Relaxed structures: amorphous Si92Zr8 oxynitride with 17% N

A learned potential made each cell by melting and quenching, and DFT then relaxed it at 0 K.

A cell of the glass, with its volume free (N12O56Si34Zr3), relaxed in r2SCAN+rVV10:
105
Lattice="11.4103 0 0 0 11.4103 0 0 0 11.4103" pbc="T T T"
O 2.239 4.256 0.112
Si 6.707 5.784 0.502
Si 9.743 5.539 0.586
O 8.279 6.116 0.846
O 3.733 8.084 0.75
O 10.634 7.003 0.906
Zr 0.751 3.455 1.092
Si 1.576 10.242 1.142
Si 10.173 8.704 1.185
Si 0.859 7.386 1.281
O 1.237 0.37 1.539
O 10.589 4.591 1.547
N 0.403 9.023 1.622
O 5.904 5.862 1.876
O 5.613 9.502 1.869
Si 4.109 8.977 2.033
O 2.945 10.102 2.025
O 8.97 8.651 2.211
O 1.572 6.664 2.504
O 3.47 1.419 2.822
O 1.169 2.575 2.803
Si 1.865 1.125 2.895
O 6.106 1.147 2.875
O 5.286 3.537 2.853
Zr 7.3 9.573 2.882
O 8.292 11.257 3.047
Si 5.265 5.122 3.152
O 3.68 5.416 3.227
O 3.805 8.046 3.319
Si 4.845 2.068 3.356
Si 2.86 6.747 3.542
O 8.435 2.472 3.592
Si 7.537 1.111 3.675
O 1.434 0.243 4.176
O 6.061 5.738 4.403
O 8.851 5.035 4.504
O 6.373 9.489 4.552
Si 8.554 3.518 4.848
O 4.84 2.152 4.985
O 11.19 6.492 5.014
O 2.402 6.738 5.066
O 7.128 0.924 5.256
O 7.152 3.434 5.682
Si 1.134 0.101 5.762
Si 6.202 2.138 5.874
O 9.756 3.076 5.88
Si 6.039 6.359 5.925
Si 1.082 6.505 5.935
O 5.088 7.69 5.873
Si 5.635 9.2 5.982
Zr 9.506 6.138 6.078
O 0.475 10.085 6.135
O 0.126 1.276 6.2
O 4.388 10.161 6.369
N 7.595 6.886 6.474
O 2.497 0.445 6.569
N 9.762 8.301 6.612
O 1.127 5.031 6.695
O 5.203 5.213 6.74
Si 10.39 2.063 6.949
O 0.932 7.66 7.075
Si 11.26 8.904 7.122
N 6.838 9.454 7.125
Si 8.191 8.367 7.224
O 5.808 1.998 7.398
O 9.246 1.103 7.549
Si 3.453 10.9 7.45
N 10.023 5.128 7.942
Si 0.279 4.678 8.017
O 2.454 9.933 8.28
N 11.098 2.926 8.395
Si 5.211 5.298 8.371
O 5.696 6.884 8.508
O 4.315 0.27 8.594
Si 5.642 1.165 8.766
O 6.623 4.508 8.76
N 11.255 9.518 8.787
Si 6.975 9.923 8.758
N 8.453 9.061 8.891
N 7.044 0.215 9.005
Si 8.553 1.04 9.033
Si 9.605 3.966 9.158
O 0.955 0.48 9.301
N 3.982 4.883 9.347
O 1.151 5.04 9.316
Si 1.287 10.301 9.347
O 2.247 2.739 9.391
N 8.401 2.742 9.515
Si 0.804 2.053 9.554
Si 9.775 9.808 9.623
O 3.691 7.868 9.694
O 5.838 9.279 9.735
Si 5.324 7.735 9.795
O 9.528 0.027 9.859
Si 6.817 3.444 9.939
Si 2.572 4.314 9.881
O 5.706 2.252 9.973
O 9.785 4.844 10.534
Si 2.738 8.258 10.896
N 1.941 9.825 10.89
O 0.126 2.351 10.993
O 6.085 6.968 11.017
O 9.84 9.33 11.186
O 6.764 4.265 11.337
O 1.558 7.178 11.254

A cell of the glass, with its volume free (N10O53Si31Zr3), relaxed in r2SCAN+rVV10:
97
Lattice="11.0038 0 0 0 11.0038 0 0 0 11.0038" pbc="T T T"
O 1.545 0.386 0.116
N 4.802 2.272 0.334
Si 8.408 5.268 0.265
O 1.186 6.217 0.316
O 10.691 8.44 0.274
N 8.105 9.23 0.44
O 9.643 4.257 0.506
Zr 4.287 8.209 0.544
Si 4.692 0.658 0.755
O 8.833 6.696 0.803
O 7.082 4.666 0.882
O 6.389 0.352 0.955
Zr 6.843 2.678 1.046
Si 2.511 5.576 0.994
Si 9.338 8.196 1.086
O 0.209 2.231 1.363
Si 7.066 10.006 1.528
O 3.419 6.784 1.596
O 8.627 2.103 1.693
Si 9.892 3.091 1.691
O 5.749 8.93 2
O 1.961 4.635 2.157
O 4.133 0.455 2.27
O 9.477 8.443 2.667
O 6.283 2.86 2.978
O 10.084 3.791 3.13
O 7.421 10.12 3.127
O 4.122 4.237 3.619
Si 2.53 4.438 3.639
Si 6.136 9.211 3.645
Si 4.008 0.339 3.855
O 1.779 3.132 4.181
Si 5.279 3.242 4.156
O 10.815 6.885 4.228
Si 10.086 8.311 4.161
O 4.987 10.085 4.336
N 2.449 0.165 4.409
O 0.215 9.425 4.399
O 4.518 1.772 4.529
O 6.54 7.87 4.454
O 2.156 5.721 4.569
Si 9.841 3.729 4.716
O 8.388 4.356 4.975
Si 0.716 6.003 5.232
Si 1.3 10.274 5.22
O 8.916 8.395 5.307
O 9.904 2.287 5.435
O 5.949 4.094 5.403
O 10.906 4.649 5.495
Zr 2.288 1.963 5.618
Si 7.492 7.783 5.812
O 0.462 0.42 6.049
Si 7.311 4.617 6.129
O 2.084 9.433 6.382
O 3.677 3.049 6.546
N 7.706 6.287 6.686
O 0.875 6.695 6.676
Si 10.646 1.684 6.763
O 6.678 8.732 6.864
O 3.556 0.587 7.157
N 1.01 2.526 7.24
O 7.463 3.812 7.528
Si 3 10.073 7.55
Si 4.088 2.076 7.759
O 4.205 9.024 7.806
O 9.537 1.406 7.879
O 5.66 1.917 8.06
Si 5.638 8.378 8.064
Si 0.532 6.143 8.156
O 9.935 5.763 8.27
Si 8.501 6.472 8.259
O 5.562 6.749 8.277
O 1.421 4.871 8.572
Si 6.674 3.02 8.739
Si 1.571 3.234 8.657
O 8.569 8 8.863
O 2.12 10.342 8.857
N 3.186 2.709 9.063
O 0.741 7.433 9.088
O 8.201 10.652 9.099
Si 8.847 1.138 9.344
N 5.549 4.167 9.485
O 6.239 8.982 9.461
O 7.705 5.716 9.615
Si 5.897 5.809 9.59
Si 7.84 9.235 9.701
N 7.72 2.308 9.841
O 0.71 2.734 9.927
Si 4.154 3.422 10.291
O 10.026 0.843 10.427
Si 2.5 10.257 10.446
Si 0.994 7.683 10.664
O 5.407 6.732 10.788
N 4.129 10.396 10.849
Si 0.407 1.513 10.933
O 3.335 4.666 10.941
N 2.339 8.631 10.907

A cell of the glass, with its volume free (N12O56Si34Zr3), relaxed in r2SCAN+rVV10:
105
Lattice="11.0738 0 0 0 11.0738 0 0 0 11.0738" pbc="T T T"
O 9.424 5.732 0.096
O 1.086 8.998 0.199
O 1.615 5.671 0.364
O 8.005 3.455 0.554
Si 7.968 5.221 0.569
Si 3.748 1.748 0.796
Si 1.33 4.113 0.779
O 3.212 0.22 0.862
O 4.888 6.089 0.917
N 2.473 2.836 1.1
Si 3.769 9.855 1.358
N 9.797 1.724 1.634
Si 0.985 9.163 1.798
O 7.372 5.616 1.957
O 5.24 9.887 1.997
O 4.714 1.817 2.128
Si 8.723 2.951 2.111
O 0.016 10.4 2.145
N 1.012 4.236 2.449
O 0.255 7.859 2.412
N 2.595 9.175 2.412
O 9.463 4.34 2.515
Si 10.647 0.73 2.793
Si 1.847 2.794 2.764
Zr 5.6 6.001 2.871
O 0.981 1.478 3.158
O 6.389 7.788 3.21
O 3.795 6.699 3.338
O 7.748 2.664 3.369
Si 10.789 4.66 3.393
Si 5.78 9.263 3.413
Si 4.511 2.356 3.65
O 5.519 3.635 3.739
Si 3.163 8.137 3.684
O 3.019 2.938 3.849
Si 0.32 7.569 3.992
O 6.858 10.305 4.035
O 9.702 0.471 4.094
O 10.77 6.094 4.138
O 4.402 9.032 4.298
Si 7.036 3.571 4.617
O 10.912 3.577 4.574
O 1.831 7.801 4.574
O 6.832 5.305 4.691
O 4.628 1.175 4.794
O 10.535 8.677 4.811
Zr 8.33 10.718 5.28
N 8.492 3.947 5.694
O 6.321 2.77 5.884
Si 10.128 3.515 5.976
Si 7.772 5.477 6.059
O 8.488 6.946 6.131
Si 4.002 0.714 6.23
O 2.428 1.094 6.198
O 10.78 2.04 6.442
Si 10.818 8.983 6.404
O 6.774 9.131 6.382
O 4.195 10.199 6.513
O 0.556 10.419 6.487
Si 0.91 0.946 6.785
O 4.851 7.551 6.81
N 7.932 0.824 6.93
O 10.416 4.848 6.879
N 9.236 9.442 6.882
O 4.277 5.086 7.032
O 0.275 7.519 7
Si 8.051 8.243 7.008
O 1.797 5.149 7.054
Si 5.234 9.095 7.05
Si 6.698 1.915 7.193
O 6.752 5.606 7.318
Si 0.411 5.91 7.443
O 5.144 1.183 7.478
Si 5.26 6.184 7.606
Si 3.052 4.43 7.871
N 3.453 2.868 8.173
O 0.97 1.194 8.374
O 7.646 7.923 8.538
O 5.435 9.34 8.645
Zr 8.858 11.034 8.703
N 6.598 2.613 8.816
Si 4.782 2.319 8.922
O 8.951 4.161 9.202
N 0.212 5.826 9.15
O 5.032 6.485 9.178
O 10.599 10.246 9.18
O 2.856 5.062 9.365
O 2.24 7.559 9.447
O 2.191 10.25 9.355
Si 0.835 0.059 9.505
Si 6.714 8.859 9.545
Si 8.034 2.926 9.763
N 9.127 1.649 9.945
Si 1.75 6.085 9.883
O 7.553 10.184 9.875
Si 10.214 4.839 10.032
Si 2.361 8.925 10.262
O 6.903 5.402 10.449
O 4.616 1.907 10.495
Si 5.682 6.474 10.661
O 6.363 7.963 10.823
O 0.553 0.869 10.886
N 11.064 3.567 10.868
Si 10.421 1.949 11.064
O 3.757 8.954 11.066

A cell of the glass, with its volume free (N10O53Si32Zr2), relaxed in r2SCAN+rVV10:
97
Lattice="10.7427 0 0 0 10.7427 0 0 0 10.7427" pbc="T T T"
Si 9.566 0.614 0.124
O 9.371 2.213 0.121
O 8.334 5.844 0.102
N 5.927 9.442 0.075
O 6.506 3.919 0.196
N 4.325 2.257 0.371
Si 6.002 2.398 0.523
Si 6.728 5.5 0.481
O 2.869 10.622 0.501
Si 8.949 7.245 0.794
O 3.84 7.642 0.914
O 8.355 10.59 0.858
O 0.183 0.277 0.954
Si 3.334 3.459 1.086
O 10.724 4.445 1.168
Si 0.574 5.926 1.315
Si 7.188 9.581 1.282
Si 1.556 10.379 1.417
O 7.772 8.079 1.47
O 1.48 8.777 1.591
O 4.37 4.469 1.853
O 10.072 6.855 1.877
O 6.4 1.848 2.015
O 2.235 2.664 1.951
Si 2.696 7.779 2.031
O 6.831 5.654 2.073
O 1.932 6.321 2.147
N 6.824 10.001 2.902
O 1.945 0.179 2.966
Si 6.081 0.794 3.218
N 3.476 8.606 3.329
O 4.454 0.563 3.356
Si 4.582 4.789 3.447
Si 7.341 5.561 3.605
O 4.583 6.405 3.677
Si 3.276 10.237 3.712
Zr 1.887 2.438 3.89
O 8.814 4.948 3.891
O 7.446 7.145 3.997
N 3.281 3.964 4.128
Si 7.233 8.775 4.126
N 6.114 4.421 4.176
N 0.787 4.124 4.371
Si 4.507 7.826 4.468
O 6.512 1.626 4.574
Si 9.928 4.217 4.823
O 5.78 8.762 4.845
O 9.482 2.63 4.89
O 8.544 9.38 4.869
Si 2.155 4.924 4.977
O 1.843 6.55 5.016
Si 6.149 3.089 5.263
O 3.038 10.175 5.288
O 1.558 1.403 5.677
O 9.862 7.361 5.804
O 0.404 9.721 5.765
Si 9.713 8.975 5.948
O 4.048 7.596 5.995
O 4.777 2.954 6.129
Si 8.599 2.191 6.16
Si 1.733 10.613 6.168
O 9.959 4.839 6.333
N 7.403 3.351 6.389
Si 2.757 6.742 6.382
N 3.041 5.089 6.513
Si 9.458 6.272 6.923
N 8.948 0.899 6.952
O 7.846 6.043 7.126
Si 4.226 4.069 7.197
O 9.154 9.096 7.469
Si 7.248 4.575 7.607
O 2.074 7.502 7.592
O 2.273 10.167 7.664
O 5.613 4.756 7.792
Si 8.641 10.517 8.092
O 3.375 3.334 8.335
O 10.245 6.612 8.302
Si 2.471 8.787 8.508
O 7.05 10.278 8.458
O 8.206 4.112 8.814
O 0.592 3.736 8.967
O 4.488 0.362 9.208
O 3.924 8.426 9.214
Si 2.103 3.325 9.334
O 9.594 0.05 9.373
Si 0.089 7.51 9.527
O 1.155 8.73 9.465
Si 6.024 10.717 9.611
O 2.099 1.732 9.715
Zr 9.749 3.979 10.149
O 6.649 1.368 10.198
Si 3.459 1.05 10.272
O 9.545 8.113 10.321
O 0.75 6.377 10.483
O 5.818 6.633 10.461
Si 4.892 8.034 10.51
O 2.587 4.236 10.615

A cell of the glass, with its volume free (N12O54Si33Zr3), relaxed in r2SCAN+rVV10:
102
Lattice="10.9485 0 0 0 10.9485 0 0 0 10.9485" pbc="T T T"
O 7.373 1.52 0.017
O 7.033 9.927 0.044
Si 6.249 0.368 0.067
O 9.386 3.05 0.492
Si 5.047 4.182 0.678
Si 10.916 3.589 0.819
O 8.659 5.623 0.833
Si 7.614 8.728 0.907
Si 7.839 2.709 1.005
O 3.89 3.083 0.998
O 6.594 3.756 0.983
Si 0.29 0.844 1.233
N 1.12 2.353 1.196
Si 2.072 9.467 1.296
O 5.449 0.563 1.471
O 4.702 5.509 1.54
O 6.374 7.869 1.499
Zr 4.473 7.434 1.702
O 3.664 9.773 1.717
O 1.228 10.68 1.877
Si 2.664 2.683 1.976
O 10.715 4.585 2.089
O 1.814 8.096 2.087
O 8.44 9.215 2.226
O 10.067 1.028 2.294
Si 9.434 5.545 2.285
Si 4.285 0.132 2.535
O 7.947 2.326 2.607
O 9.983 7.044 2.57
O 3.232 1.344 2.709
O 2.47 3.91 3.016
Si 9.242 8.288 3.252
Si 9.15 1.632 3.461
O 8.598 5.02 3.606
O 3.828 7.603 3.715
O 10.415 9.212 3.938
O 4.872 10.619 3.971
O 1.464 6.213 4.132
Zr 1.627 8.179 4.146
O 8.693 0.255 4.248
O 2.282 10.103 4.176
Si 2.314 4.859 4.308
O 8.403 7.684 4.471
N 9.746 2.749 4.656
O 6.058 6.599 4.83
O 3.78 5.3 4.919
Si 8.689 4.099 4.965
Si 4.459 6.763 4.976
Si 9.831 10.375 5.032
N 0.07 0.547 5.449
O 6.603 0.73 5.449
O 1.536 4.048 5.44
Si 7.14 7.651 5.439
O 6.449 9.091 5.352
Si 5.588 10.436 5.417
Si 1.562 10.607 5.531
N 7.249 3.485 5.803
N 1.105 9.082 6.148
Si 10.383 1.986 6.192
O 4.069 7.759 6.213
O 2.54 0.658 6.318
Si 7.197 1.865 6.37
O 9.371 9.624 6.389
N 9.276 4.785 6.526
O 10.267 7.292 6.821
O 7.513 7.223 6.957
N 4.799 10.336 6.999
N 8.823 1.956 7.125
Si 1.634 3.995 7.052
Si 10.668 8.829 7.09
N 0.8 2.485 7.273
Si 8.249 3.675 7.337
O 5.91 1.868 7.54
O 3.177 3.954 7.531
Si 10.176 5.853 7.494
Si 4.35 8.717 7.504
O 5.454 5.772 7.606
Si 2.015 1.324 7.702
N 0.795 5.231 7.839
Si 4.875 0.692 8.146
Zr 5.118 3.949 8.179
Si 6.476 6.878 8.181
O 3.506 1.559 8.403
O 5.6 8.218 8.409
O 3.03 8.585 8.422
O 7.287 3.928 8.557
O 1.312 0.272 8.665
O 10.7 9.225 8.687
N 9.857 6.024 9.238
Si 0.58 5.593 9.49
O 7.214 6.454 9.547
O 5.354 0.347 9.654
Si 0.572 10.234 9.683
O 1.612 6.75 9.892
Si 2.571 8.044 9.879
O 4.879 4.359 10.03
Si 8.634 6.469 10.344
O 0.663 4.39 10.552
N 1.726 9.347 10.59
O 10.709 0.23 10.752
O 3.826 7.712 10.823
O 8.71 7.993 10.913

A cell of the glass, with its volume free (N10O53Si31Zr3), relaxed in r2SCAN+rVV10:
97
Lattice="10.7858 0 0 0 10.7858 0 0 0 10.7858" pbc="T T T"
O 8.347 1.825 0.054
Si 2.789 10.28 0.324
Si 1.057 1.8 0.644
O 4.917 2.94 0.677
N 1.21 0.039 0.834
Si 7.042 7.113 0.84
N 7.394 8.786 0.928
N 0.157 6.071 1.026
Si 9.5 5.132 1.197
O 8.326 6.218 1.212
Si 3.692 2.063 1.262
O 2.2 2.755 1.388
O 3.904 9.746 1.384
Si 9.009 1.481 1.501
O 10.578 8.542 1.525
O 10.522 2.061 1.552
Si 0.024 10.091 1.906
N 9.15 10.632 1.905
O 6.031 6.621 2.083
Si 0.436 7.245 2.243
Si 7.679 9.704 2.325
O 9.399 4.296 2.611
O 1.957 7.73 2.647
O 8.127 2.023 2.727
O 6.176 10.382 2.707
Si 4.54 10.464 2.71
N 3.952 1.309 2.788
O 6.76 4.127 2.804
Si 6.506 5.637 3.302
O 0.932 10.064 3.308
Si 8.152 3.488 3.373
O 10.432 6.887 3.58
Si 2.126 8.999 3.691
O 8.074 8.971 3.726
O 3.653 9.609 3.831
O 7.95 6.02 3.973
O 5.458 5.482 4.544
Zr 2.929 1.98 4.605
O 1.404 3.264 4.582
Si 9.391 6.325 4.656
O 8.246 3.389 4.976
O 1.739 8.404 5.137
O 6.212 7.809 5.164
Si 7.695 8.473 5.22
O 10.197 5.099 5.355
O 2.145 0.482 5.64
Si 0.28 3.755 5.643
Si 5.372 6.565 5.738
O 8.923 7.491 5.698
O 4.185 2.755 5.902
O 3.807 6.854 5.912
O 10.179 2.507 6.185
O 7.481 9.57 6.346
O 8.3 1.103 6.44
Si 2.55 7.743 6.352
O 5.717 0.864 6.611
Si 8.383 2.732 6.553
O 6.771 3.221 6.925
Si 7.135 0.18 7.045
Si 5.372 2.432 6.995
Si 2.062 10.455 7.04
O 1.036 4.062 7.054
O 1.486 6.752 7.061
O 5.971 6.184 7.237
N 3.08 9.098 7.243
O 0.543 9.932 7.448
Si 1.346 5.375 7.891
O 2.329 0.924 8.126
Zr 10.623 1.641 8.325
N 8.988 2.868 8.304
O 5.723 8.662 8.317
O 2.774 4.968 8.523
N 4.689 2.575 8.645
Si 5.797 7.011 8.625
O 9.095 8.572 8.594
Si 4.075 9.134 8.636
O 7.276 0.063 8.651
O 4.59 10.683 8.71
Si 10.519 9.305 8.803
O 4.136 7.158 8.898
Si 3.732 1.209 9.041
O 0.313 5.67 9.097
O 10.151 10.774 9.412
Zr 7.504 9.137 9.611
Si 3.44 5.872 9.656
O 0.543 8.202 9.711
O 6.869 3.748 9.835
O 0.753 2.326 9.915
Si 8.373 3.163 9.861
N 6.757 7.021 9.947
O 3.002 9.209 9.908
Si 5.303 3.518 9.987
O 4.7 5.036 10.142
Si 0.741 6.674 10.304
O 2.351 6.509 10.617
N 3.358 1.059 10.677
O 9.309 4.199 10.692
